Relaxed structures: I4/mcm Hf2Ge(211) on P21/c Co2Al9(101)

3 cells of Hf2Ge(211) on 2 of Co2Al9(101), with [1-31] along [10-1]; the film is strained by +3.2% and −1.5% in the plane and −0.4% along its normal. The learned potential PET-MAD placed the film on the substrate, for up to three pairs of terminations. DFT then relaxed up to 6 Å on each side of the interface, with the rest of the substrate held and the rest of the film rigid, and the same atoms of each slab alone.

The interface (90 Al, 20 Co, 30 Ge and 60 Hf atoms), relaxed in r2SCAN+rVV10:
200
Lattice="0 10.8744 0 -12.4311 0 0 0 0 38.4" pbc="T T F"
Al -9.249 6.687 7.17
Al -3.034 6.687 7.17
Co -8.516 8.801 7.806
Co -2.301 8.801 7.806
Al -7.58 1.515 7.857
Al -1.365 1.515 7.857
Al -6.464 9.898 8.117
Al -0.249 9.898 8.117
Al -8.249 4.458 8.185
Al -2.034 4.458 8.185
Al -10.027 2.504 8.458
Al -3.811 2.504 8.458
Al -6.899 7.193 8.469
Al -0.683 7.193 8.469
Al -9.709 10.743 8.514
Al -3.493 10.743 8.514
Al -10.994 5.347 8.772
Al -4.778 5.347 8.772
Al -10.499 8.16 8.98
Al -4.284 8.16 8.98
Co -11.763 0.966 9.081
Co -5.547 0.966 9.081
Al -12.407 3.145 9.523
Al -6.192 3.145 9.523
Co -6.909 5.295 9.999
Co -0.693 5.295 9.999
Al -8.152 9.018 10.117
Al -1.937 9.018 10.117
Al -9.038 6.347 10.415
Al -2.822 6.347 10.415
Al -7.507 0.929 10.511
Al -1.291 0.929 10.511
Al -11.715 9.979 10.738
Al -5.5 9.979 10.738
Al -8.618 3.621 10.816
Al -2.403 3.621 10.816
Al -10.672 1.819 11.095
Al -4.456 1.819 11.095
Al -12.176 7.292 11.11
Al -5.961 7.292 11.11
Al -11.225 4.643 11.431
Al -5.009 4.643 11.431
Co -10.038 8.3 11.474
Co -3.823 8.3 11.474
Al -9.329 10.492 11.97
Al -3.114 10.492 11.97
Co -8.6 1.807 12.436
Co -2.385 1.807 12.436
Al -7.401 5.457 12.466
Al -1.186 5.457 12.466
Al -6.445 2.825 12.758
Al -0.23 2.825 12.758
Al -8.01 8.263 12.8
Al -1.795 8.263 12.8
Al -10.029 6.459 13.083
Al -3.813 6.459 13.083
Al -6.921 0.148 13.161
Al -0.706 0.148 13.161
Al -9.579 3.762 13.489
Al -3.31 3.795 13.502
Al -11.105 9.191 13.513
Al -4.864 9.239 13.48
Al -10.534 1.121 13.787
Al -4.253 1.168 13.821
Co -11.731 4.795 13.834
Co -5.474 4.807 13.798
Al -6.199 7.019 14.275
Al -0.017 6.992 14.26
Co -6.948 9.23 14.762
Al -8.111 1.987 14.859
Al -1.888 1.976 14.911
Co -0.721 9.133 14.861
Al -7.552 4.735 15.091
Al -9.104 10.203 15.197
Al -1.314 4.817 15.265
Al -2.825 10.23 15.336
Al -11.762 2.933 15.463
Al -5.425 3.068 15.47
Al -8.653 7.571 15.473
Al -10.574 5.642 15.649
Al -2.384 7.536 15.597
Al -4.306 5.698 15.676
Al -5.986 0.444 15.769
Al -12.146 0.091 15.987
Co -10.041 1.308 16.142
Al -5.006 8.698 16.113
Co -3.812 1.363 16.297
Al -11.254 8.233 16.342
Al -9.411 3.482 16.777
Al -2.993 3.483 16.846
Co -8.605 5.668 16.955
Al -6.475 6.727 17.041
Co -2.448 5.67 17.27
Al -7.371 9.683 17.255
Al -1.16 9.161 17.423
Al -8.138 1.332 17.646
Al -1.853 1.272 17.823
Al -10.101 10.132 17.814
Al -11.406 1.788 17.935
Al -0.489 4.017 17.988
Al -7.147 4.181 18.016
Al -4.372 10.663 18.049
Al -0.45 6.621 18.068
Al -3.524 7.711 18.141
Al -5.124 2.392 18.178
Al -4.595 5.192 18.202
Al -10.531 5.599 18.281
Al -8.65 7.6 18.272
Co -5.744 8.671 18.418
Co -12.426 10.713 18.698
Ge -10.495 3.38 19.733
Ge -6.308 6.881 19.768
Hf -10.941 8.096 19.845
Ge -2.233 10.536 19.76
Hf -6.597 0.625 19.944
Hf -2.541 4.357 19.945
Hf -9.954 0.642 20.282
Hf -1.658 7.86 20.288
Hf -0.449 1.976 20.387
Hf -5.773 4.165 20.436
Hf -8.633 5.523 20.354
Hf -4.515 9.114 20.523
Hf -3.752 1.683 20.718
Hf -12.065 5.389 20.703
Hf -7.894 8.976 20.662
Ge -8.213 2.778 20.87
Ge -4.076 6.399 21.017
Ge -12.399 10.111 21.01
Ge -10.172 9.479 22.203
Ge -6.037 2.172 22.275
Ge -1.885 5.848 22.26
Hf -10.503 3.236 22.496
Hf -6.36 6.834 22.526
Hf -2.23 10.475 22.552
Hf -1.426 3.129 22.832
Hf -9.712 6.745 22.793
Hf -8.414 0.774 22.925
Hf -0.104 8.024 22.93
Hf -5.576 10.365 22.851
Hf -4.252 4.376 22.982
Hf -11.708 0.695 23.274
Hf -7.586 4.271 23.262
Hf -3.416 7.91 23.322
Ge -3.804 1.658 23.529
Ge -12.083 5.293 23.515
Ge -7.948 8.906 23.5
Ge -1.595 1.101 24.811
Ge -9.882 4.725 24.811
Ge -5.738 8.35 24.811
Hf -6.096 2.104 25.063
Hf -1.953 5.729 25.063
Hf -10.24 9.353 25.063
Hf -9.43 1.996 25.371
Hf -5.286 5.621 25.371
Hf -1.142 9.245 25.371
Hf -12.267 3.282 25.519
Hf -8.123 6.906 25.519
Hf -3.979 10.531 25.519
Hf -3.158 3.177 25.827
Hf -11.446 6.802 25.827
Hf -7.302 10.426 25.827
Ge -11.81 0.552 26.08
Ge -7.666 4.176 26.08
Ge -3.523 7.801 26.08
Ge -5.458 3.616 27.349
Ge -1.314 7.241 27.349
Ge -9.602 10.866 27.349
Hf -1.654 1 27.661
Hf -9.942 4.625 27.661
Hf -5.798 8.249 27.661
Hf -5.012 0.873 27.96
Hf -0.868 4.498 27.96
Hf -9.155 8.123 27.96
Hf -7.838 2.166 28.058
Hf -3.695 5.791 28.058
Hf -11.982 9.415 28.058
Hf -11.173 2.086 28.387
Hf -7.03 5.711 28.387
Hf -2.886 9.336 28.387
Ge -3.247 3.049 28.608
Ge -11.534 6.674 28.608
Ge -7.391 10.299 28.608
Ge -0.993 2.485 30.105
Hf -5.582 3.526 30.134
Ge -9.28 6.11 30.105
Hf -1.438 7.15 30.134
Ge -5.136 9.735 30.105
Hf -9.726 10.775 30.134
Hf -3.46 1.051 30.527
Hf -8.825 3.404 30.451
Hf -11.748 4.675 30.527
Hf -4.681 7.029 30.451
Hf -7.604 8.3 30.527
Hf -0.538 10.653 30.451
Hf -6.829 0.95 30.801
Hf -2.685 4.575 30.801
Hf -10.973 8.2 30.801
Ge -11.094 2.002 31.288
Ge -6.951 5.626 31.288
Ge -2.807 9.251 31.288

The strained slab of I4/mcm Hf2Ge(211) alone (30 Ge and 60 Hf atoms), relaxed in r2SCAN+rVV10:
90
Lattice="0 10.8744 0 -12.4311 0 0 0 0 25.6" pbc="T T F"
Ge -7.1 2.588 6.957
Ge -11.244 6.213 6.957
Ge -2.957 9.838 6.957
Hf -2.921 3.61 7.446
Hf -7.065 7.234 7.446
Hf -11.209 10.859 7.446
Hf -11.955 3.509 7.693
Hf -3.668 7.134 7.693
Hf -7.812 10.759 7.693
Hf -4.919 1.167 7.8
Hf -9.063 4.792 7.8
Hf -0.775 8.416 7.8
Hf -1.624 1.034 8.115
Ge -9.497 2.091 8.134
Hf -5.768 4.659 8.115
Ge -1.21 5.716 8.134
Hf -9.912 8.283 8.115
Ge -5.353 9.341 8.134
Ge -11.745 1.53 9.632
Ge -3.457 5.154 9.632
Ge -7.601 8.779 9.632
Hf -7.256 2.506 9.855
Hf -11.4 6.131 9.855
Hf -3.112 9.755 9.855
Hf -3.908 2.415 10.198
Hf -8.052 6.04 10.198
Hf -12.195 9.665 10.198
Hf -9.389 0.075 10.274
Hf -1.102 3.699 10.274
Hf -5.246 7.324 10.274
Hf -10.171 3.579 10.584
Hf -1.883 7.203 10.584
Hf -6.027 10.828 10.584
Ge -1.531 0.964 10.898
Ge -5.675 4.588 10.898
Ge -9.818 8.213 10.898
Ge -3.744 0.397 12.165
Ge -7.888 4.022 12.165
Ge -12.031 7.646 12.165
Hf -11.673 1.4 12.416
Hf -3.386 5.025 12.416
Hf -7.53 8.65 12.416
Hf -8.34 1.292 12.725
Hf -0.053 4.917 12.725
Hf -4.197 8.542 12.725
Hf -5.503 2.578 12.873
Hf -9.647 6.203 12.873
Hf -1.359 9.828 12.873
Hf -2.18 2.473 13.181
Hf -6.324 6.098 13.181
Hf -10.467 9.723 13.181
Ge -10.103 3.473 13.433
Ge -1.816 7.098 13.433
Ge -5.96 10.723 13.433
Ge -12.312 2.913 14.703
Ge -4.024 6.538 14.703
Ge -8.168 10.162 14.703
Hf -3.684 0.296 15.015
Hf -7.828 3.921 15.015
Hf -11.972 7.546 15.015
Hf -0.327 0.17 15.313
Hf -4.471 3.794 15.313
Hf -8.614 7.419 15.313
Hf -9.931 1.462 15.412
Hf -1.644 5.087 15.412
Hf -5.788 8.712 15.412
Hf -6.596 1.383 15.741
Hf -10.74 5.007 15.741
Hf -2.453 8.632 15.741
Ge -2.092 2.345 15.962
Ge -6.235 5.97 15.962
Ge -10.379 9.595 15.962
Ge -4.346 1.782 17.459
Hf -12.188 2.822 17.488
Ge -8.49 5.406 17.459
Hf -3.9 6.447 17.488
Ge -0.202 9.031 17.459
Hf -8.044 10.072 17.488
Hf -8.945 2.7 17.805
Hf -0.657 6.325 17.805
Hf -4.801 9.95 17.805
Hf -1.878 0.347 17.881
Hf -6.022 3.972 17.881
Hf -10.166 7.597 17.881
Hf -10.941 0.246 18.155
Hf -2.653 3.871 18.155
Hf -6.797 7.496 18.155
Ge -6.675 1.298 18.642
Ge -10.819 4.923 18.642
Ge -2.531 8.547 18.642

The interface (90 Al, 20 Co, 30 Ge and 60 Hf atoms), relaxed in r2SCAN+rVV10:
200
Lattice="0 10.8744 0 -12.4311 0 0 0 0 38.4" pbc="T T F"
Al -7.584 1.324 7.328
Al -1.368 1.324 7.328
Al -6.281 9.788 7.625
Al -0.065 9.788 7.625
Al -8.436 4.663 7.763
Al -2.22 4.663 7.763
Al -9.964 2.507 7.94
Al -3.748 2.507 7.94
Al -6.95 7.218 8.02
Al -0.734 7.218 8.02
Al -9.7 10.711 8.237
Al -3.484 10.711 8.237
Al -10.98 5.437 8.327
Al -4.764 5.437 8.327
Al -10.427 8.107 8.465
Al -4.211 8.107 8.465
Co -11.76 0.978 8.563
Co -5.544 0.978 8.563
Al -6.241 3.159 8.871
Al -0.025 3.159 8.871
Co -6.906 5.305 9.457
Co -0.691 5.305 9.457
Al -8.11 9.018 9.646
Al -1.894 9.018 9.646
Al -7.503 0.925 9.998
Al -1.287 0.925 9.998
Al -9.019 6.371 9.967
Al -2.804 6.371 9.967
Al -8.603 3.607 10.308
Al -2.388 3.607 10.308
Al -11.719 9.982 10.251
Al -5.504 9.982 10.251
Al -10.693 1.842 10.576
Al -4.477 1.842 10.576
Al -12.158 7.277 10.633
Al -5.942 7.277 10.633
Al -11.249 4.595 10.915
Al -5.034 4.595 10.915
Co -10.033 8.317 10.965
Co -3.817 8.317 10.965
Al -9.331 10.497 11.494
Al -3.115 10.497 11.494
Co -8.6 1.802 11.927
Co -2.385 1.802 11.927
Al -7.398 5.446 11.964
Al -1.183 5.446 11.964
Al -6.454 2.812 12.296
Al -0.238 2.812 12.296
Al -8.012 8.251 12.314
Al -1.796 8.251 12.314
Al -10.029 6.459 12.577
Al -3.813 6.459 12.577
Al -6.921 0.148 12.654
Al -0.706 0.148 12.654
Al -11.118 9.218 12.938
Al -4.902 9.218 12.938
Al -9.553 3.782 12.979
Al -3.337 3.782 12.979
Al -10.483 1.186 13.288
Al -4.367 1.241 13.303
Co -11.706 4.792 13.322
Co -5.495 4.795 13.383
Al -6.198 6.999 13.828
Al -12.413 6.944 13.87
Co -0.69 9.125 14.19
Al -8.105 1.971 14.342
Al -2.009 2.078 14.26
Co -6.953 9.164 14.33
Al -2.805 10.251 14.422
Al -1.384 4.719 14.711
Al -7.568 4.812 14.657
Al -9.071 10.196 14.795
Al -2.465 7.507 14.905
Al -11.705 2.977 15.025
Al -8.602 7.54 15.097
Al -11.939 0.068 15.223
Al -6.079 0.339 15.187
Al -5.565 3.005 15.28
Al -10.566 5.647 15.256
Al -4.382 5.691 15.316
Al -5.005 8.687 15.613
Co -9.996 1.333 15.727
Co -3.822 1.283 15.823
Al -11.098 8.335 15.75
Al -9.128 3.448 16.218
Al -1.323 1.399 16.506
Al -3.198 3.49 16.534
Al -1.039 9.047 16.487
Co -2.402 5.702 16.645
Co -8.586 5.698 16.693
Al -6.42 6.839 16.789
Al -7.306 9.403 17.017
Al -3.392 10.155 16.991
Al -8.13 1.146 17.175
Al -0.276 6.621 17.208
Al -0.743 4.056 17.4
Al -3.335 7.644 17.489
Al -10.018 10.22 17.519
Al -5.613 0.534 17.692
Al -11.112 1.975 17.718
Al -6.966 4.41 17.791
Al -10.639 4.829 17.763
Co -5.051 2.867 17.949
Al -9.401 7.496 17.98
Al -4.474 5.258 18.062
Co -11.681 8.596 18.167
Al -3.154 1.482 18.292
Co -5.227 9.003 18.268
Al -0.791 10.582 18.361
Co -0.842 2.087 18.679
Ge -7.145 2.383 19.344
Ge -11.402 6.458 19.544
Ge -3.123 9.763 19.555
Hf -6.946 7.171 19.651
Hf -2.775 3.688 19.796
Hf -7.824 10.553 19.846
Hf -11.152 0.021 20.021
Hf -11.872 3.548 20.14
Hf -9.011 4.854 20.068
Hf -3.693 7.032 20.17
Hf -0.788 8.444 20.275
Hf -4.95 1.106 20.392
Hf -5.715 4.53 20.533
Hf -9.89 8.357 20.638
Hf -1.663 0.99 20.742
Ge -9.504 2.09 20.699
Ge -5.393 9.232 20.743
Ge -1.229 5.728 20.763
Ge -7.567 8.713 22.043
Ge -3.447 5.103 22.131
Ge -11.721 1.564 22.165
Hf -7.234 2.479 22.286
Hf -11.388 6.155 22.344
Hf -3.145 9.726 22.392
Hf -8.055 5.991 22.625
Hf -9.334 0.054 22.749
Hf -3.899 2.401 22.706
Hf -12.177 9.668 22.712
Hf -1.064 3.702 22.806
Hf -5.218 7.263 22.785
Hf -10.144 3.597 23.097
Hf -1.892 7.182 23.131
Hf -6.038 10.79 23.102
Ge -1.527 0.951 23.449
Ge -5.679 4.552 23.368
Ge -9.794 8.192 23.387
Ge -3.727 0.376 24.662
Ge -7.87 4.001 24.662
Ge -12.014 7.625 24.662
Hf -11.656 1.379 24.913
Hf -3.368 5.004 24.913
Hf -7.512 8.629 24.913
Hf -8.323 1.271 25.222
Hf -0.035 4.896 25.222
Hf -4.179 8.521 25.222
Hf -5.486 2.557 25.369
Hf -9.629 6.182 25.369
Hf -1.342 9.806 25.369
Hf -2.163 2.452 25.678
Hf -6.306 6.077 25.678
Hf -10.45 9.702 25.678
Ge -10.086 3.452 25.93
Ge -1.798 7.077 25.93
Ge -5.942 10.701 25.93
Ge -12.294 2.892 27.2
Ge -4.007 6.517 27.2
Ge -8.15 10.142 27.2
Hf -3.667 0.275 27.512
Hf -7.811 3.9 27.512
Hf -11.954 7.525 27.512
Hf -0.31 0.148 27.81
Hf -4.453 3.773 27.81
Hf -8.597 7.398 27.81
Hf -9.914 1.441 27.908
Hf -1.627 5.066 27.908
Hf -5.77 8.691 27.908
Hf -6.579 1.361 28.238
Hf -10.723 4.986 28.238
Hf -2.435 8.611 28.238
Ge -2.074 2.325 28.458
Ge -6.218 5.949 28.458
Ge -10.362 9.574 28.458
Ge -4.329 1.76 29.956
Hf -12.17 2.801 29.985
Ge -8.472 5.385 29.956
Hf -3.883 6.426 29.985
Ge -0.185 9.01 29.956
Hf -8.026 10.051 29.985
Hf -8.927 2.679 30.301
Hf -0.64 6.304 30.301
Hf -4.784 9.929 30.301
Hf -1.861 0.326 30.378
Hf -6.004 3.951 30.378
Hf -10.148 7.576 30.378
Hf -10.923 0.225 30.651
Hf -2.636 3.85 30.651
Hf -6.779 7.475 30.651
Ge -6.658 1.277 31.139
Ge -10.802 4.902 31.139
Ge -2.514 8.527 31.139

The interface (90 Al, 20 Co, 30 Ge and 60 Hf atoms), relaxed in r2SCAN+rVV10:
200
Lattice="0 10.8744 0 -12.4311 0 0 0 0 38.4" pbc="T T F"
Al -7.622 0.814 7.418
Al -1.407 0.814 7.418
Co -8.288 9.183 7.35
Co -2.072 9.183 7.35
Al -12.252 9.65 7.619
Al -6.036 9.65 7.619
Al -8.586 4.721 7.825
Al -2.37 4.721 7.825
Al -7.154 7.177 7.915
Al -0.938 7.177 7.915
Al -9.912 2.448 8.026
Al -3.696 2.448 8.026
Al -11.094 5.455 8.34
Al -4.878 5.455 8.34
Al -10.181 7.995 8.316
Al -3.965 7.995 8.316
Al -9.813 10.661 8.309
Al -3.597 10.661 8.309
Co -11.766 0.958 8.639
Co -5.551 0.958 8.639
Al -6.319 3.128 8.728
Al -0.103 3.128 8.728
Co -6.957 5.282 9.446
Co -0.741 5.282 9.446
Al -8.033 9.057 9.656
Al -1.817 9.057 9.656
Al -7.407 0.991 10.126
Al -1.191 0.991 10.126
Al -9.057 6.321 10.064
Al -2.841 6.321 10.064
Al -11.7 9.958 10.306
Al -5.484 9.958 10.306
Al -8.595 3.596 10.352
Al -2.379 3.596 10.352
Al -12.137 7.285 10.507
Al -5.922 7.285 10.507
Al -10.717 1.868 10.621
Al -4.501 1.868 10.621
Al -11.276 4.578 10.919
Al -5.06 4.578 10.919
Co -10.003 8.313 10.969
Co -3.787 8.313 10.969
Al -9.321 10.508 11.482
Al -3.106 10.508 11.482
Co -8.605 1.813 11.976
Co -2.39 1.813 11.976
Al -7.372 5.47 11.985
Al -1.157 5.47 11.985
Al -6.459 2.819 12.348
Al -0.243 2.819 12.348
Al -7.999 8.249 12.321
Al -1.784 8.249 12.321
Al -10.029 6.459 12.607
Al -3.813 6.459 12.607
Al -6.921 0.148 12.685
Al -0.706 0.148 12.685
Al -9.529 3.781 12.986
Al -11.118 9.218 12.968
Al -4.902 9.218 12.968
Al -3.314 3.796 13.063
Al -10.503 1.179 13.343
Al -4.28 1.18 13.309
Co -11.688 4.785 13.363
Co -5.496 4.823 13.409
Al -12.413 6.973 13.759
Al -6.249 6.996 13.85
Co -0.716 9.148 14.228
Co -6.957 9.211 14.272
Al -1.837 1.936 14.428
Al -8.155 2.027 14.526
Al -9.092 10.24 14.624
Al -2.866 10.18 14.608
Al -7.606 4.763 14.773
Al -1.193 4.811 14.802
Al -2.471 7.429 14.928
Al -11.61 2.941 15.023
Al -5.528 2.987 14.987
Al -10.37 5.591 15.113
Al -8.611 7.621 15.187
Al -5.917 0.314 15.299
Al -12.184 0.242 15.407
Al -4.556 5.724 15.473
Al -5.048 8.556 15.632
Co -3.775 1.314 15.743
Al -11.259 8.242 15.679
Co -10.02 1.334 15.893
Al -3.045 3.566 16.044
Al -1.198 9.053 16.53
Co -8.617 5.728 16.745
Co -2.435 5.728 16.672
Al -9.283 3.452 16.789
Al -7.433 9.524 16.77
Al -6.565 6.869 17.089
Al -10.113 10.102 17.116
Al -3.593 10.245 17.273
Al -1.953 1.568 17.425
Al -4.846 2.433 17.565
Al -6.791 4.33 17.553
Al -10.781 5.777 17.674
Al -3.475 7.626 17.684
Al -8.389 1.098 17.938
Al -11.113 1.687 17.95
Al -0.788 6.872 17.886
Co -11.626 8.509 18.034
Co -5.532 8.832 17.985
Al -4.168 4.941 18.112
Al -5.834 0.26 18.241
Al -1.232 4.199 18.174
Al -9.236 7.781 18.227
Al -0.338 10.563 18.28
Ge -10.992 3.804 19.471
Ge -2.622 0.177 19.596
Ge -6.705 7.461 19.613
Hf -6.559 2.654 19.831
Hf -8.583 5.181 19.815
Hf -10.641 10.039 19.943
Hf -2.531 6.293 19.967
Hf -3.275 2.932 20.111
Hf -7.451 10.101 20.139
Hf -0.387 1.683 20.23
Hf -11.544 6.584 20.186
Hf -4.409 8.915 20.216
Hf -1.156 8.889 20.523
Hf -9.47 1.788 20.614
Hf -5.4 5.284 20.647
Ge -4.974 0.694 20.85
Ge -0.85 4.34 20.843
Ge -9.053 7.878 20.831
Ge -7.193 1.239 22.126
Ge -11.327 8.516 22.145
Ge -3.073 4.844 22.176
Hf -11.006 3.887 22.328
Hf -2.692 0.267 22.371
Hf -6.81 7.522 22.374
Hf -7.69 4.009 22.576
Hf -11.785 0.385 22.671
Hf -3.504 7.617 22.691
Hf -4.83 2.703 22.799
Hf -0.666 6.344 22.808
Hf -8.945 9.959 22.799
Hf -1.482 2.808 23.131
Hf -9.772 6.436 23.119
Hf -5.621 10.072 23.134
Ge -9.417 1.826 23.384
Ge -5.289 5.431 23.405
Ge -1.121 9.076 23.367
Ge -11.622 2.38 24.666
Ge -7.478 6.005 24.666
Ge -3.334 9.63 24.666
Hf -7.12 1.377 24.917
Hf -2.976 5.002 24.917
Hf -11.264 8.627 24.917
Hf -3.787 1.485 25.226
Hf -12.074 5.11 25.226
Hf -7.93 8.735 25.226
Hf -0.949 0.199 25.374
Hf -9.237 3.824 25.374
Hf -5.093 7.449 25.374
Hf -10.058 0.304 25.682
Hf -5.914 3.929 25.682
Hf -1.77 7.554 25.682
Ge -1.406 2.929 25.934
Ge -9.694 6.554 25.934
Ge -5.55 10.179 25.934
Ge -3.614 3.489 27.204
Ge -11.902 7.114 27.204
Ge -7.758 10.739 27.204
Hf -11.562 2.481 27.516
Hf -7.418 6.106 27.516
Hf -3.274 9.731 27.516
Hf -8.205 2.608 27.814
Hf -4.061 6.232 27.814
Hf -12.348 9.857 27.814
Hf -5.378 1.315 27.912
Hf -1.234 4.94 27.912
Hf -9.522 8.565 27.912
Hf -2.043 1.395 28.242
Hf -10.33 5.02 28.242
Hf -6.186 8.644 28.242
Ge -9.969 0.432 28.463
Ge -5.826 4.057 28.463
Ge -1.682 7.681 28.463
Ge -12.224 0.996 29.96
Hf -3.49 3.58 29.989
Ge -8.08 4.621 29.96
Hf -11.778 7.205 29.989
Ge -3.936 8.245 29.96
Hf -7.634 10.83 29.989
Hf -4.391 0.077 30.305
Hf -0.248 3.702 30.305
Hf -8.535 7.327 30.305
Hf -9.756 2.43 30.382
Hf -5.612 6.055 30.382
Hf -1.468 9.68 30.382
Hf -6.387 2.531 30.656
Hf -2.243 6.156 30.656
Hf -10.531 9.78 30.656
Ge -2.122 1.479 31.143
Ge -10.409 5.104 31.143
Ge -6.265 8.729 31.143
